Relaxed point defects in GeO2 (P3121)

Each is one defect in a periodic cell, named by the atoms that it adds and removes. Nearby atoms may have rearranged, and its site needn't be the most stable one. Unless it was free, the lattice is the bulk crystal's, which may come from another functional.

Ge in place of one O atom (Ge25O47, charge +4), loosely relaxed in r2SCAN:
72
Lattice="-4.9891 -8.6414 0 -9.9783 0 0 0 0 -11.3488" pbc="T T T"
Ge -8.812 -6.271 -11.277
Ge -1.288 -1.957 -11.247
O -1.875 -0.346 -10.874
O -6.94 -0.055 -10.882
O -9.444 -4.691 -10.831
O -4.354 -4.431 -10.794
O -6.174 -2.401 -9.931
O -8.87 -7.253 -9.81
O -11.39 -2.978 -9.784
Ge -7.703 -8.511 -9.393
Ge -5.425 -3.888 -9.443
Ge -10.255 -4.242 -9.344
Ge -6.986 -0.903 -9.326
Ge -13.267 -5.855 -9.097
O -6.303 -5.329 -8.937
O -8.598 -1.384 -8.815
O -3.681 -1.222 -8.814
O -11.303 -5.638 -8.739
O -4.016 -3.933 -8.284
O -6.51 -8.056 -8.172
O -11.425 -8.461 -8.048
O -9.17 -4.039 -7.983
Ge -6.063 -6.473 -7.586
Ge -3.367 -2.395 -7.551
Ge -10.808 -6.922 -7.496
Ge -8.545 -2.487 -7.421
O -4.274 -6.574 -7.24
O -9.124 -6.962 -7.08
O -6.799 -2.684 -7.1
O -1.727 -2.726 -7.047
O -11.737 -6.293 -6.13
O -6.756 -5.939 -6.06
O -4.284 -1.902 -6.133
O -9.282 -1.788 -5.992
Ge -13.412 -6.387 -5.63
Ge -8.438 -6.265 -5.589
Ge -5.953 -2.089 -5.646
Ge -10.983 -2.03 -5.573
O -1.688 -0.446 -5.226
O -9.191 -4.744 -5.144
O -4.025 -4.855 -4.986
O -6.593 -0.557 -5.037
O -13.773 -7.553 -4.362
O -8.746 -7.386 -4.266
O -6.224 -3.16 -4.269
O -11.29 -3.099 -4.205
Ge -2.771 -0.145 -3.877
Ge -5.308 -4.569 -3.827
Ge -10.287 -4.482 -3.791
Ge -7.829 -0.284 -3.826
O -3.783 -1.555 -3.501
O -11.365 -5.847 -3.409
O -6.435 -5.801 -3.321
O -8.963 -1.483 -3.269
O -6.901 -8.476 -2.348
O -9.388 -4.168 -2.291
O -11.873 -8.419 -2.245
O -4.367 -4.052 -2.248
Ge -6.394 -6.864 -1.889
Ge -11.301 -6.684 -1.873
Ge -8.843 -2.558 -1.851
Ge -3.706 -2.315 -1.933
O -4.693 -6.815 -1.376
O -7.122 -2.534 -1.41
O -9.759 -7.09 -1.183
O -2.218 -2.795 -1.168
Ge -3.967 -5.298 -0.917
Ge -6.378 -1.044 -0.878
O -4.662 -1.366 -0.808
O -12.266 -5.775 -0.693
O -7.192 -6.048 -0.554
O -9.62 -1.803 -0.471

Ge in place of one O atom (Ge25O47, charge -2), loosely relaxed in r2SCAN:
72
Lattice="-4.9891 -8.6414 0 -9.9783 0 0 0 0 -11.3488" pbc="T T T"
Ge -8.576 -6.276 -11.343
Ge -3.664 -5.999 -11.292
Ge -1.219 -2.038 -11.294
Ge -6.176 -1.733 -11.312
O -4.276 -4.318 -10.924
O -2.079 -0.573 -10.855
O -9.22 -4.714 -10.828
O -6.767 -0.186 -10.772
Ge -4.834 -7.617 -10.017
O -8.822 -7.311 -9.94
O -11.286 -3.093 -9.882
O -6.301 -2.756 -9.891
Ge -5.323 -4.158 -9.487
Ge -10.238 -4.433 -9.409
Ge -2.901 -0.054 -9.368
Ge -12.83 -8.582 -9.31
O -8.606 -1.559 -8.955
O -11.279 -5.765 -8.919
O -6.551 -5.28 -8.921
O -3.947 -1.38 -8.886
O -4.259 -3.972 -8.052
O -6.949 -8.294 -7.952
Ge -5.889 -6.752 -7.963
O -9.278 -4.095 -7.964
O -11.65 -8.386 -7.933
Ge -11.077 -6.788 -7.47
Ge -8.509 -2.562 -7.549
Ge -3.649 -2.427 -7.495
O -9.386 -7.007 -7.053
O -1.957 -2.648 -7.053
O -4.311 -6.983 -7.032
O -6.853 -2.734 -6.972
O -6.715 -6.125 -6.384
O -9.349 -1.824 -6.167
O -11.863 -5.985 -6.097
O -4.42 -1.701 -6.075
Ge -8.344 -6.307 -5.807
Ge -11.021 -2.023 -5.677
Ge -13.57 -6.225 -5.646
Ge -6.112 -1.883 -5.623
O -9.011 -4.761 -5.207
O -4.179 -4.629 -5.136
O -1.576 -0.451 -5.122
O -6.732 -0.322 -5.096
O -8.581 -7.309 -4.351
O -11.179 -3.136 -4.319
O -13.768 -7.258 -4.211
O -6.306 -2.919 -4.208
Ge -10.098 -4.45 -3.856
Ge -7.599 -8.637 -3.773
Ge -5.268 -4.275 -3.794
Ge -12.752 -8.591 -3.7
O -6.356 -5.589 -3.355
O -11.156 -5.757 -3.349
O -8.813 -1.295 -3.254
O -3.701 -1.282 -3.289
O -6.597 -8.225 -2.372
O -9.185 -3.982 -2.406
O -4.341 -3.851 -2.364
O -11.784 -8.23 -2.267
Ge -6.017 -6.611 -1.94
Ge -8.656 -2.391 -1.87
Ge -3.681 -2.316 -1.852
Ge -11.14 -6.643 -1.813
O -4.313 -6.497 -1.605
O -9.452 -6.936 -1.375
O -2.027 -2.685 -1.373
O -6.997 -2.537 -1.322
O -4.54 -1.475 -0.574
O -6.917 -6.023 -0.521
O -11.933 -5.758 -0.521
O -9.548 -1.747 -0.489

Ge in place of one O atom (Ge25O47, charge +3, atomic moments summing to 0.9 μB), loosely relaxed in r2SCAN:
72
Lattice="-4.9891 -8.6414 0 -9.9783 0 0 0 0 -11.3488" pbc="T T T"
Ge -13.509 -6.812 -11.211
O -9.204 -4.64 -10.913
O -6.501 -0.395 -10.915
O -1.709 -0.346 -10.908
O -6.397 -3.076 -10.189
O -4.168 -5.438 -10.05
O -11.324 -2.989 -9.998
O -8.809 -7.263 -9.938
Ge -12.715 -8.629 -9.708
Ge -7.733 -8.597 -9.537
Ge -5.561 -4.363 -9.454
Ge -10.141 -4.189 -9.514
O -8.775 -1.257 -9.079
O -3.84 -1.221 -8.979
O -11.185 -5.589 -8.918
O -6.685 -5.462 -8.73
Ge -3.182 -5.326 -8.329
O -6.654 -8.255 -8.152
O -11.814 -8.198 -8.199
O -4.321 -3.8 -8.168
O -9.226 -3.845 -8.069
Ge -10.902 -6.846 -7.595
Ge -8.583 -2.26 -7.622
Ge -6.274 -6.679 -7.508
Ge -3.626 -2.193 -7.546
O -4.461 -6.565 -7.252
O -6.903 -2.529 -7.159
O -1.996 -2.662 -7.1
O -9.301 -7.02 -6.996
O -12.077 -5.933 -6.5
O -9.456 -1.595 -6.242
O -4.462 -1.648 -6.124
O -6.888 -6.144 -5.965
Ge -6.139 -1.947 -5.668
Ge -1.12 -1.938 -5.704
Ge -3.642 -6.264 -5.596
Ge -8.587 -6.288 -5.504
O -9.314 -4.733 -5.196
O -6.752 -0.361 -5.194
O -1.826 -0.392 -5.235
O -4.242 -4.698 -5.148
O -13.867 -7.44 -4.36
O -6.347 -3.066 -4.327
O -11.302 -2.997 -4.312
O -8.862 -7.387 -4.175
Ge -10.281 -4.318 -3.764
Ge -7.772 -0.073 -3.78
Ge -2.778 -0.074 -3.774
Ge -5.288 -4.345 -3.738
O -11.349 -5.659 -3.323
O -8.826 -1.4 -3.345
O -3.809 -1.423 -3.31
O -6.29 -5.705 -3.244
O -11.833 -8.26 -2.355
O -6.766 -8.34 -2.367
O -9.239 -4.007 -2.376
O -4.238 -4.043 -2.353
Ge -3.509 -2.495 -1.95
Ge -11.161 -6.693 -1.895
Ge -8.602 -2.43 -1.924
Ge -6.144 -6.779 -1.85
O -6.881 -2.599 -1.564
O -1.824 -2.671 -1.479
O -9.483 -6.933 -1.407
O -4.492 -7.074 -1.294
O -12.025 -6.059 -0.468
O -4.288 -1.922 -0.46
O -9.366 -1.712 -0.49
O -6.925 -6.06 -0.427
Ge -6.013 -1.954 -0.185
Ge -11.068 -1.922 -0.062
Ge -8.638 -6.242 -0.033

Ge in place of one O atom (Ge25O47, charge +1, atomic moments summing to 0.8 μB), loosely relaxed in r2SCAN:
72
Lattice="-4.9891 -8.6414 0 -9.9783 0 0 0 0 -11.3488" pbc="T T T"
Ge -3.763 -6.46 -11.333
O -4.352 -4.75 -10.852
O -9.117 -4.683 -10.895
O -6.767 -0.254 -10.905
O -1.726 -0.423 -10.842
O -11.281 -3.109 -9.955
O -6.445 -2.892 -9.964
O -8.771 -7.302 -9.941
Ge -5.438 -4.245 -9.56
Ge -12.741 -8.4 -9.473
Ge -10.068 -4.292 -9.479
Ge -2.75 -0.004 -9.478
O -6.386 -5.612 -8.963
O -3.806 -1.312 -8.969
O -8.757 -1.176 -8.983
O -10.969 -5.735 -8.887
Ge -13.104 -5.703 -8.544
O -11.448 -8.456 -8.101
O -6.733 -8.254 -8.065
O -9.133 -3.863 -8.068
O -4.339 -3.886 -8.125
Ge -8.554 -2.255 -7.613
Ge -3.637 -2.332 -7.552
Ge -10.8 -6.949 -7.546
Ge -6.244 -6.654 -7.548
O -4.503 -6.782 -7.135
O -1.973 -2.676 -7.09
O -6.908 -2.591 -7.083
O -9.208 -7.029 -6.908
O -12.097 -6.026 -6.597
O -9.438 -1.651 -6.196
O -6.875 -5.962 -6.063
O -4.423 -1.689 -6.121
Ge -11.097 -1.952 -5.704
Ge -6.107 -1.932 -5.664
Ge -13.611 -6.297 -5.629
Ge -8.511 -6.234 -5.468
O -6.728 -0.358 -5.165
O -1.818 -0.406 -5.218
O -9.306 -4.713 -5.149
O -4.18 -4.714 -5.133
O -13.826 -7.43 -4.338
O -11.317 -2.995 -4.292
O -6.319 -3.03 -4.301
O -8.776 -7.344 -4.145
Ge -5.284 -4.35 -3.776
Ge -7.762 -0.073 -3.754
Ge -2.788 -0.111 -3.766
Ge -10.318 -4.331 -3.742
O -6.357 -5.689 -3.362
O -11.345 -5.704 -3.331
O -8.816 -1.404 -3.315
O -3.856 -1.415 -3.281
O -6.741 -8.378 -2.393
O -11.781 -8.292 -2.357
O -9.293 -4.001 -2.347
O -4.326 -4.004 -2.343
Ge -6.132 -6.779 -1.977
Ge -8.637 -2.433 -1.884
Ge -3.678 -2.447 -1.852
Ge -11.212 -6.698 -1.849
O -4.435 -6.939 -1.586
O -9.525 -6.961 -1.389
O -1.994 -2.686 -1.392
O -6.95 -2.606 -1.423
O -6.933 -6.129 -0.539
O -12.067 -5.971 -0.499
O -9.46 -1.752 -0.481
O -4.471 -1.732 -0.446
Ge -8.61 -6.298 -0.049
Ge -11.131 -2.01 -0.001
Ge -6.185 -1.827 -0.028

Ge in place of one O atom (Ge25O47, charge +5, atomic moments summing to 0.8 μB), loosely relaxed in r2SCAN:
72
Lattice="-4.9891 -8.6414 0 -9.9783 0 0 0 0 -11.3488" pbc="T T T"
Ge -8.811 -6.27 -11.31
Ge -1.287 -1.95 -11.254
O -9.456 -4.693 -10.865
O -1.875 -0.335 -10.902
O -6.963 -0.061 -10.941
O -4.265 -4.704 -10.531
O -6.129 -2.378 -9.948
O -8.886 -7.241 -9.831
O -11.407 -2.97 -9.786
Ge -7.709 -8.493 -9.434
Ge -10.237 -4.21 -9.384
Ge -7.008 -0.892 -9.383
Ge -5.502 -3.849 -9.339
Ge -3.296 -5.531 -8.904
O -6.413 -5.255 -8.867
O -11.373 -5.601 -8.775
O -8.578 -1.454 -8.842
O -3.675 -1.206 -8.825
O -6.497 -8.052 -8.218
O -4.016 -3.874 -8.226
O -11.434 -8.479 -8.09
O -9.194 -4.071 -7.988
Ge -6.111 -6.477 -7.6
Ge -10.835 -6.946 -7.53
Ge -3.33 -2.282 -7.501
Ge -8.515 -2.535 -7.432
O -4.272 -6.435 -7.316
O -9.154 -6.963 -7.112
O -6.765 -2.76 -7.096
O -1.71 -2.705 -7.039
O -11.767 -6.246 -6.2
O -4.297 -1.849 -6.115
O -6.759 -6.018 -6.043
O -9.237 -1.819 -6.004
Ge -13.413 -6.352 -5.622
Ge -8.459 -6.309 -5.596
Ge -5.959 -2.116 -5.628
Ge -10.936 -2.031 -5.561
O -9.178 -4.771 -5.165
O -1.664 -0.456 -5.223
O -6.628 -0.578 -5.076
O -4.038 -4.842 -4.955
O -13.798 -7.57 -4.427
O -8.763 -7.439 -4.283
O -6.197 -3.166 -4.227
O -11.273 -3.112 -4.214
Ge -7.853 -0.295 -3.86
Ge -2.753 -0.168 -3.871
Ge -5.307 -4.584 -3.759
Ge -10.266 -4.492 -3.809
O -3.752 -1.595 -3.501
O -11.361 -5.855 -3.449
O -6.42 -5.835 -3.303
O -9.005 -1.459 -3.275
O -6.895 -8.487 -2.338
O -11.871 -8.401 -2.3
O -9.373 -4.172 -2.311
O -4.391 -4.071 -2.133
Ge -6.374 -6.884 -1.863
Ge -11.276 -6.678 -1.908
Ge -8.853 -2.553 -1.872
Ge -3.703 -2.311 -1.916
O -7.127 -2.518 -1.457
O -4.673 -6.832 -1.344
O -9.733 -7.093 -1.228
O -2.246 -2.825 -1.122
Ge -6.391 -1.016 -0.956
Ge -3.917 -5.344 -0.857
O -4.679 -1.355 -0.817
O -12.208 -5.774 -0.696
O -7.17 -6.056 -0.53
O -9.617 -1.831 -0.467

Ge in place of one O atom (Ge25O47, charge -1, atomic moments summing to 0.6 μB), loosely relaxed in r2SCAN:
72
Lattice="-4.9891 -8.6414 0 -9.9783 0 0 0 0 -11.3488" pbc="T T T"
Ge -11.138 -2.042 -11.294
Ge -6.109 -1.794 -11.333
O -4.256 -4.391 -10.929
O -9.21 -4.715 -10.822
O -1.857 -0.5 -10.796
O -6.714 -0.248 -10.796
O -8.8 -7.323 -9.958
Ge -4.729 -7.535 -9.883
O -11.271 -3.095 -9.888
O -6.267 -2.813 -9.906
Ge -5.262 -4.182 -9.478
Ge -10.235 -4.441 -9.407
Ge -2.849 -0.041 -9.397
Ge -7.77 -0.033 -9.341
O -8.588 -1.609 -8.975
O -11.274 -5.787 -8.947
O -6.483 -5.328 -8.891
O -3.871 -1.385 -8.932
O -9.279 -4.115 -7.954
O -4.219 -3.968 -8.048
O -11.638 -8.414 -7.941
O -6.961 -8.237 -7.934
Ge -6.064 -6.679 -7.761
Ge -11.088 -6.803 -7.496
Ge -8.523 -2.575 -7.534
Ge -3.621 -2.408 -7.509
O -4.406 -6.899 -7.097
O -1.933 -2.61 -7.062
O -9.407 -6.981 -7.027
O -6.864 -2.754 -6.971
O -6.828 -6.052 -6.247
O -9.357 -1.788 -6.176
O -11.915 -6.01 -6.144
O -4.421 -1.681 -6.112
Ge -8.477 -6.27 -5.707
Ge -3.628 -6.218 -5.675
Ge -11.03 -1.97 -5.671
Ge -6.105 -1.891 -5.636
O -9.102 -4.706 -5.163
O -4.222 -4.637 -5.158
O -1.616 -0.392 -5.149
O -6.733 -0.324 -5.136
O -13.819 -7.302 -4.292
O -8.673 -7.314 -4.29
O -11.228 -3.05 -4.29
O -6.286 -2.903 -4.202
Ge -10.164 -4.364 -3.797
Ge -5.275 -4.275 -3.786
Ge -2.657 -0.001 -3.783
Ge -12.761 -8.597 -3.749
O -11.205 -5.702 -3.342
O -6.388 -5.568 -3.344
O -8.805 -1.3 -3.266
O -3.706 -1.327 -3.311
O -6.652 -8.236 -2.377
O -9.216 -3.944 -2.361
O -4.297 -3.897 -2.372
O -11.791 -8.223 -2.32
Ge -6.065 -6.626 -1.96
Ge -8.618 -2.364 -1.863
Ge -3.633 -2.355 -1.875
Ge -11.137 -6.651 -1.849
O -4.352 -6.594 -1.628
O -9.454 -6.935 -1.393
O -1.978 -2.679 -1.369
O -6.952 -2.56 -1.347
O -4.459 -1.536 -0.554
O -6.908 -6.053 -0.502
O -11.938 -5.8 -0.539
O -9.495 -1.699 -0.479
Ge -8.584 -6.273 -0.01
Ge -3.665 -6.053 -0.022
